Relaxed crystal structures

Cu2FeF9 (P-3m1), relaxed in r2SCAN+U:
{"group": "P-3m1", "cell": {"a": 5.324, "c": 6.519}, "sites": [["Cu", "2d", "1/3", "2/3", 0.3369], ["Fe", "1a", 0, 0, 0], ["F", "3f", 0.5, 0, 0.5], ["F", "6i", 0.168, 0.832, 0.1686]]}

NiFe3F8 (P-3m1), relaxed in r2SCAN+U:
{"group": "P-3m1", "cell": {"a": 6.178, "c": 4.273}, "sites": [["Fe", "3e", 0.5, 0, 0], ["Ni", "1b", 0, 0, 0.5], ["F", "6i", 0.1612, 0.8388, 0.2439], ["F", "2d", "1/3", "2/3", 0.7591]]}

CuFeOF3 (C2/m), relaxed in r2SCAN+U:
{"group": "C2/m", "cell": {"a": 6.785, "b": 6.328, "c": 6.276, "beta": 94.46}, "sites": [["Cu", "2a", 0, 0, 0], ["Cu", "2c", 0, 0, 0.5], ["Fe", "4i", 0.4973, 0, 0.2234], ["O", "4g", 0, 0.2966, 0], ["F", "4h", 0, 0.3057, 0.5], ["F", "4i", 0.2086, 0, 0.2406], ["F", "4i", 0.2111, 0, 0.7146]]}

NiMnFeF6 (Cm), relaxed in r2SCAN+U:
{"group": "Cm", "cell": {"a": 14.827, "b": 3.232, "c": 4.704, "beta": 97.45}, "sites": [["Ni", "2a", 0, 0, 0], ["Mn", "2a", 0.1614, 0.5, 0.5613], ["Fe", "2a", 0.8436, 0.5, 0.4372], ["F", "2a", 0.0872, 0, 0.3555], ["F", "2a", 0.914, 0, 0.6461], ["F", "2a", 0.0682, 0.5, 0.8632], ["F", "2a", 0.9326, 0.5, 0.1463], ["F", "2a", 0.2624, 0.5, 0.2719], ["F", "2a", 0.7467, 0.5, 0.7166]]}

CoMnFeF6 (Cm), relaxed in r2SCAN+U:
{"group": "Cm", "cell": {"a": 14.897, "b": 3.285, "c": 4.652, "beta": 98.02}, "sites": [["Co", "2a", 0, 0, 0], ["Mn", "2a", 0.1633, 0.5, 0.5706], ["Fe", "2a", 0.8416, 0.5, 0.4289], ["F", "2a", 0.0889, 0, 0.3654], ["F", "2a", 0.9122, 0, 0.6372], ["F", "2a", 0.0695, 0.5, 0.8674], ["F", "2a", 0.9313, 0.5, 0.144], ["F", "2a", 0.2602, 0.5, 0.2687], ["F", "2a", 0.7486, 0.5, 0.7189]]}

LiCuFe2F8 (P-1), relaxed in r2SCAN+U:
{"group": "P-1", "cell": {"a": 5.515, "b": 4.649, "c": 5.705, "alpha": 90.75, "beta": 111.5, "gamma": 91.64}, "sites": [["Fe", "1a", 0, 0, 0], ["Fe", "1f", 0.5, 0, 0.5], ["Li", "1e", 0.5, 0.5, 0], ["Cu", "1g", 0, 0.5, 0.5], ["F", "2i", 0.165, 0.2811, 0.864], ["F", "2i", 0.6653, 0.3091, 0.3658], ["F", "2i", 0.1372, 0.204, 0.3353], ["F", "2i", 0.327, 0.804, 0.14]]}

LiNiFe2F8 (P-1), relaxed in r2SCAN+U:
{"group": "P-1", "cell": {"a": 5.61, "b": 4.666, "c": 5.603, "alpha": 88.83, "beta": 112.49, "gamma": 91.12}, "sites": [["Fe", "1a", 0, 0, 0], ["Fe", "1f", 0.5, 0, 0.5], ["Li", "1e", 0.5, 0.5, 0], ["Ni", "1g", 0, 0.5, 0.5], ["F", "2i", 0.1469, 0.2853, 0.839], ["F", "2i", 0.6559, 0.307, 0.3577], ["F", "2i", 0.1359, 0.2071, 0.3285], ["F", "2i", 0.326, 0.8039, 0.1338]]}

NiFe2F6 (C2/m), relaxed in r2SCAN+U:
{"group": "C2/m", "cell": {"a": 14.757, "b": 3.226, "c": 4.687, "beta": 92.73}, "sites": [["Ni", "2a", 0, 0, 0], ["Fe", "4i", 0.1572, 0.5, 0.5235], ["F", "4i", 0.0912, 0, 0.3198], ["F", "4i", 0.0636, 0.5, 0.8248], ["F", "4i", 0.2685, 0.5, 0.2863]]}
